Relaxed point defects in Al2CTe (I-42d)

Each is one defect in a periodic cell, named by the atoms that it adds and removes. Nearby atoms may have rearranged, and its site needn't be the most stable one. Unless it was free, the lattice is the bulk crystal's, which may come from another functional.

One interstitial Ni atom (Al24C12NiTe12, charge +3, atomic moments summing to 2.3 μB), relaxed in HSE06:
49
Lattice="2.7266 -8.1799 -5.0212 2.7266 8.1799 -5.0212 8.1799 -2.7266 5.0212" pbc="T T T"
C 5.409 -2.826 -7.596
Te 8.159 -0.033 -7.549
C 5.43 2.729 -7.526
Al 6.756 -1.99 -6.289
Al 4.077 2.003 -6.278
Al 4.086 -3.461 -6.151
C 8.136 -2.736 -5.052
Te 5.437 -5.475 -4.998
Te 5.408 0.008 -5.019
C 2.7 2.795 -4.945
Al 3.43 -6.808 -3.758
Al 8.832 -6.803 -3.761
Al 7.422 -4.08 -3.762
Al 12.886 -4.052 -3.777
Al 8.896 -1.387 -3.808
Al 7.485 1.327 -3.832
Al 3.862 4.088 -3.778
Al 3.462 -1.376 -3.734
C 8.186 -0.029 -2.557
C 8.171 -5.44 -2.5
Te 5.472 -2.721 -2.513
Te 10.889 -2.73 -2.515
C 2.726 -0.013 -2.484
C 8.16 5.42 -2.529
Te 5.553 2.643 -2.449
Al 9.573 0.72 -1.39
Al 6.81 -6.195 -1.268
Al 4.116 -4.744 -1.301
Al 1.337 -0.73 -1.268
Al 6.83 -0.737 -1.269
Al 6.714 4.817 -1.347
Al 9.528 -4.715 -1.231
Al 4.07 0.702 -1.222
Te 2.812 -2.681 -0.083
Te 8.102 2.725 -0.072
Te 8.201 -8.193 -0.024
C 5.455 -5.467 -0.032
C 10.882 -5.437 0.033
Te 8.185 -2.688 0.029
C 5.47 -0.003 0.002
Al 6.169 -4.109 1.22
Al 10.159 -6.814 1.269
Al 4.735 -1.352 1.257
Al 10.194 -1.415 1.282
Ni 9.736 1.349 1.259
Te 8.168 -5.444 2.489
Te 8.098 0.005 2.622
Al 6.726 -2.103 3.82
C 8.177 -2.722 5.012

One interstitial Ni atom (Al24C12NiTe12, charge +2, atomic moments summing to 1.7 μB), loosely relaxed in HSE06:
49
Lattice="2.7266 -8.1799 -5.0212 2.7266 8.1799 -5.0212 8.1799 -2.7266 5.0212" pbc="T T T"
C 5.434 -2.817 -7.613
Te 8.172 -0.032 -7.559
C 5.442 2.714 -7.54
Al 6.778 -1.995 -6.314
Al 4.084 1.993 -6.288
Al 4.116 -3.491 -6.166
C 8.141 -2.743 -5.064
Te 5.467 -5.485 -5.016
Te 5.426 -0.004 -5.025
Te 10.903 -0.028 -5.036
C 2.716 2.775 -4.954
Al 3.451 -6.827 -3.771
Al 7.44 -4.094 -3.775
Al 12.924 -4.061 -3.774
Al 3.465 -1.396 -3.758
Al 8.91 -1.398 -3.809
Al 7.496 1.322 -3.825
Al 3.871 4.079 -3.804
C 8.189 -0.041 -2.554
C 8.182 -5.456 -2.526
Te 5.481 -2.732 -2.536
Te 10.909 -2.747 -2.53
C 2.731 -0.031 -2.509
Te 5.559 2.649 -2.457
Al 9.574 0.714 -1.375
Al 6.831 -6.209 -1.279
Al 4.128 -4.758 -1.311
Al 9.543 -4.735 -1.26
Al 6.831 -0.753 -1.277
Al 1.347 -0.74 -1.276
Al 6.747 4.811 -1.342
Al 4.08 0.69 -1.248
Te 2.828 -2.686 -0.101
Te 8.115 2.731 -0.09
C 5.469 -5.478 -0.038
C 10.894 -5.468 0.008
Te 8.193 -2.714 0.006
C 5.469 -0.016 -0.021
Al 6.184 -4.114 1.22
Al 6.137 1.367 1.232
Al 10.164 -6.836 1.251
Al 4.752 -1.357 1.251
Al 10.187 -1.427 1.261
Ni 9.735 1.336 1.285
Te 8.188 -5.463 2.483
C 5.449 -2.756 2.479
Te 8.083 -0.06 2.579
Al 6.753 -2.091 3.809
C 8.184 -2.744 5.007

One interstitial Ni atom (Al24C12NiTe12, charge +1, atomic moments summing to 0.9 μB), relaxed in HSE06:
49
Lattice="2.7266 -8.1799 -5.0212 2.7266 8.1799 -5.0212 8.1799 -2.7266 5.0212" pbc="T T T"
C 5.506 -2.689 -7.539
Te 8.125 0.087 -7.481
Al 6.851 -1.963 -6.265
Al 4.123 2.03 -6.299
Al 4.199 -3.384 -6.232
C 2.769 2.768 -5.05
Te 5.504 -5.432 -5.012
C 2.786 -2.702 -5.029
C 8.234 -2.694 -5.042
Te 5.478 0.041 -5.03
Al 3.454 -6.763 -3.799
Al 7.515 -4.062 -3.787
Al 12.94 -4.059 -3.769
Al 3.504 -1.329 -3.775
Al 8.952 -1.328 -3.782
Al 2.087 1.393 -3.794
Al 7.48 1.409 -3.794
Al 3.477 4.111 -3.766
C 2.742 -5.407 -2.539
C 8.233 -5.437 -2.531
Te 5.508 -2.713 -2.545
Te 10.955 -2.699 -2.537
C 2.776 0.024 -2.516
C 8.216 0.046 -2.544
Te 5.496 2.755 -2.519
Al 6.87 -6.128 -1.268
Al 9.651 -4.757 -1.324
Al 4.126 -4.694 -1.304
Al 1.359 -0.672 -1.307
Al 6.829 -0.701 -1.345
Al 4.136 0.747 -1.256
Al 9.575 0.773 -1.275
Al 6.856 4.76 -1.288
Te 2.668 -2.727 -0.085
Te 8.334 -2.713 -0.115
Te 8.206 -8.123 -0.008
C 5.479 -5.413 -0.044
C 0.019 0.03 -0.018
C 5.48 -0.024 0.021
Te 8.206 2.764 -0.015
Al 10.195 -6.766 1.243
Al 6.196 -4.045 1.193
Ni 6.667 -1.368 1.231
Al 4.392 -1.316 1.229
Al 6.221 1.384 1.247
C 5.459 -2.647 2.442
Te 8.179 -5.391 2.46
Te 8.327 0.042 2.565
Al 6.8 -1.948 3.819

One interstitial Ni atom (Al24C12NiTe12), relaxed in HSE06:
49
Lattice="2.7266 -8.1799 -5.0212 2.7266 8.1799 -5.0212 8.1799 -2.7266 5.0212" pbc="T T T"
C 5.506 -2.684 -7.542
Al 6.852 -1.958 -6.263
Al 4.126 2.029 -6.304
Al 4.188 -3.4 -6.249
C 2.776 2.774 -5.056
Te 5.512 -5.433 -5.022
C 2.787 -2.709 -5.032
C 8.222 -2.695 -5.022
Te 5.482 0.048 -5.02
Al 3.454 -6.765 -3.822
Al 7.508 -4.075 -3.772
Al 12.937 -4.061 -3.788
Al 3.503 -1.332 -3.778
Al 8.941 -1.326 -3.758
Al 2.073 1.398 -3.802
Al 7.482 1.436 -3.77
Al 3.49 4.12 -3.774
Te 5.407 -8.094 -2.475
C 8.234 -5.456 -2.525
C 2.742 -5.412 -2.549
Te 5.511 -2.697 -2.534
Te 10.961 -2.704 -2.535
C 2.777 0.032 -2.53
C 8.207 0.057 -2.525
Te 5.487 2.774 -2.507
Al 6.867 -6.133 -1.253
Al 9.632 -4.758 -1.304
Al 4.128 -4.686 -1.313
Al 1.365 -0.674 -1.321
Al 6.849 -0.699 -1.271
Al 4.147 0.744 -1.273
Al 9.579 0.786 -1.273
Al 6.862 4.764 -1.257
Te 2.683 -2.717 -0.096
Te 8.349 -2.697 -0.132
Te 8.202 -8.14 -0.018
C 5.478 -5.395 -0.038
C 5.458 -0.003 -0.002
Te 8.197 2.742 -0.006
Al 10.184 -6.771 1.236
Al 6.186 -3.98 1.178
Ni 6.669 -1.414 1.24
Al 4.45 -1.322 1.237
Al 6.222 1.328 1.272
Te 8.173 -5.374 2.447
C 5.414 -2.669 2.476
Te 8.321 0.03 2.564
Al 6.817 -1.964 3.74
C 8.195 -2.702 4.98

One interstitial Ni atom (Al24C12NiTe12, charge +4, atomic moments summing to 1.6 μB), relaxed in HSE06:
49
Lattice="2.7266 -8.1799 -5.0212 2.7266 8.1799 -5.0212 8.1799 -2.7266 5.0212" pbc="T T T"
C 5.406 -2.84 -7.591
Al 6.763 -1.98 -6.318
Al 4.09 2.028 -6.286
Al 4.126 -3.437 -6.141
C 8.124 -2.752 -5.097
Te 5.421 0.024 -5.065
Te 5.418 -5.488 -5.039
C 2.759 8.11 -5.009
C 2.68 2.822 -4.911
Al 7.496 1.32 -3.876
Al 3.456 -6.84 -3.755
Al 8.769 -6.781 -3.817
Al 7.385 -4.086 -3.81
Al 12.907 -4.098 -3.758
Al 8.819 -1.483 -3.784
Al 2.08 1.23 -3.774
Al 2.083 -4.057 -3.746
Al 3.507 -1.367 -3.75
Al 3.852 4.119 -3.726
Te 10.897 -2.661 -2.563
C 8.223 -0.028 -2.615
Te 5.474 -8.222 -2.533
C 2.735 -5.453 -2.51
C 8.18 -5.389 -2.546
Te 5.478 -2.72 -2.525
C 2.738 -0.04 -2.479
Te 5.565 2.618 -2.471
C 8.174 5.377 -2.536
Al 9.56 0.739 -1.398
Al 6.712 4.774 -1.363
Al 6.823 -6.168 -1.324
Al 4.139 -4.753 -1.302
Al 9.539 -4.679 -1.266
Al 6.834 -0.732 -1.309
Al 1.388 -0.795 -1.247
Al 4.083 0.694 -1.242
Te 8.445 -8.109 -0.17
C 5.492 -5.48 -0.055
Te 2.842 -2.719 -0.061
C 10.896 -5.396 0.007
C 5.468 -0.017 -0.036
Te 8.143 2.669 -0.04
Te 8.191 -2.64 0.053
Al 6.193 -4.14 1.208
Al 4.772 -1.37 1.246
Ni 9.696 1.183 1.318
Te 8.198 -5.486 2.462
Te 7.798 0.033 2.735
Al 6.795 -2.313 3.796
